Relaxed structures: Ag(111) on HfC(110) (rock salt structure)

The metal film is strained to fit the substrate, and the learned potential PET-MAD placed it. DFT then relaxed the substrate's upper half and the film's two nearest planes, with the rest of the film rigid.

The substrate's slab alone (35 C and 35 Hf atoms), relaxed in r2SCAN+rVV10:
70
Lattice="3.2741 9.2605 0 -9.8222 4.6302 0 0 0 27.0035" pbc="T T F"
C -3.274 2.315 5.5
C 0 2.315 5.5
C -6.548 6.945 5.5
C -3.274 6.945 5.5
C 0 6.945 5.5
C -6.548 11.575 5.5
C -3.274 11.575 5.5
Hf 0 0.001 5.58
Hf -6.548 4.631 5.58
Hf -3.274 4.631 5.58
Hf 0 4.631 5.58
Hf -6.548 9.261 5.58
Hf -3.274 9.261 5.58
Hf 0 9.261 5.58
C -8.186 4.631 7.022
C -4.912 4.631 7.022
C -1.637 4.631 7.022
C 1.637 4.631 7.022
C -4.912 9.261 7.022
C -1.637 9.261 7.022
C 1.637 9.261 7.022
Hf -4.911 2.316 7.056
Hf -1.637 2.316 7.056
Hf -8.185 6.946 7.056
Hf -4.911 6.946 7.056
Hf -1.637 6.946 7.056
Hf 1.637 6.946 7.056
Hf -4.911 11.576 7.056
Hf 0 0 8.716
C -3.274 2.315 8.716
C 0 2.315 8.716
Hf -6.548 4.63 8.716
Hf -3.274 4.63 8.716
Hf 0 4.63 8.716
C -6.548 6.945 8.716
C -3.274 6.945 8.716
C 0 6.945 8.716
Hf -6.548 9.261 8.716
Hf -3.274 9.26 8.716
Hf 0 9.261 8.716
C -6.548 11.576 8.716
C -3.274 11.576 8.716
Hf -4.912 2.316 10.376
Hf -1.637 2.316 10.376
C -8.185 4.631 10.41
C -4.911 4.631 10.41
C -1.637 4.631 10.41
C 1.637 4.631 10.41
Hf -8.186 6.946 10.376
Hf -4.912 6.946 10.376
Hf -1.638 6.946 10.376
Hf 1.637 6.946 10.376
C -4.911 9.262 10.41
C -1.637 9.262 10.41
C 1.637 9.262 10.41
Hf -4.912 11.576 10.376
Hf 0 0.001 11.852
C -3.274 2.315 11.931
C 0 2.315 11.931
Hf -6.548 4.631 11.852
Hf -3.274 4.631 11.852
Hf 0 4.631 11.852
C -6.548 6.945 11.931
C -3.274 6.945 11.931
C 0 6.945 11.931
Hf -6.548 9.262 11.852
Hf -3.274 9.262 11.852
Hf 0 9.262 11.852
C -6.548 11.575 11.931
C -3.274 11.575 11.931

The strained film alone (60 Ag atoms), relaxed in r2SCAN+rVV10:
60
Lattice="3.2741 9.2605 0 -9.8222 4.6302 0 0 0 27.0035" pbc="T T F"
Ag -2.449 1.639 14.202
Ag 0.171 2.565 14.202
Ag -4.85 3.491 14.202
Ag -2.23 4.417 14.202
Ag -7.251 5.343 14.202
Ag 0.389 5.343 14.202
Ag -4.631 6.269 14.202
Ag -2.012 7.195 14.202
Ag -7.032 8.121 14.202
Ag 0.607 8.121 14.202
Ag -4.413 9.047 14.202
Ag -1.794 9.973 14.202
Ag -6.814 10.899 14.202
Ag -4.195 11.825 14.202
Ag -6.596 13.677 14.202
Ag -4.023 2.085 16.56
Ag -1.403 3.011 16.56
Ag -6.424 3.937 16.56
Ag 1.216 3.937 16.56
Ag -3.804 4.863 16.56
Ag -8.825 5.789 16.56
Ag -1.185 5.789 16.56
Ag -6.205 6.715 16.56
Ag 1.434 6.715 16.56
Ag -3.586 7.641 16.56
Ag -0.967 8.567 16.56
Ag -5.987 9.493 16.56
Ag 1.652 9.493 16.56
Ag -3.368 10.419 16.56
Ag -5.769 12.271 16.56
Ag -0.578 1.613 18.902
Ag -2.979 3.465 18.902
Ag -8 4.391 18.902
Ag -0.36 4.391 18.902
Ag -5.38 5.317 18.902
Ag -2.761 6.243 18.902
Ag -7.781 7.169 18.902
Ag -0.142 7.169 18.902
Ag -5.162 8.096 18.902
Ag 2.477 8.095 18.902
Ag -2.543 9.022 18.902
Ag -7.563 9.948 18.902
Ag 0.076 9.948 18.902
Ag -4.944 10.874 18.902
Ag -2.325 11.8 18.902
Ag -2.252 1.922 21.255
Ag 0.367 2.848 21.255
Ag -4.653 3.774 21.255
Ag -9.673 4.7 21.255
Ag -2.034 4.7 21.255
Ag -7.054 5.626 21.255
Ag 0.586 5.626 21.255
Ag -4.435 6.552 21.255
Ag -1.815 7.478 21.255
Ag -6.836 8.404 21.255
Ag 0.804 8.404 21.255
Ag -4.216 9.33 21.255
Ag -1.597 10.256 21.255
Ag -6.617 11.182 21.255
Ag -3.998 12.108 21.255
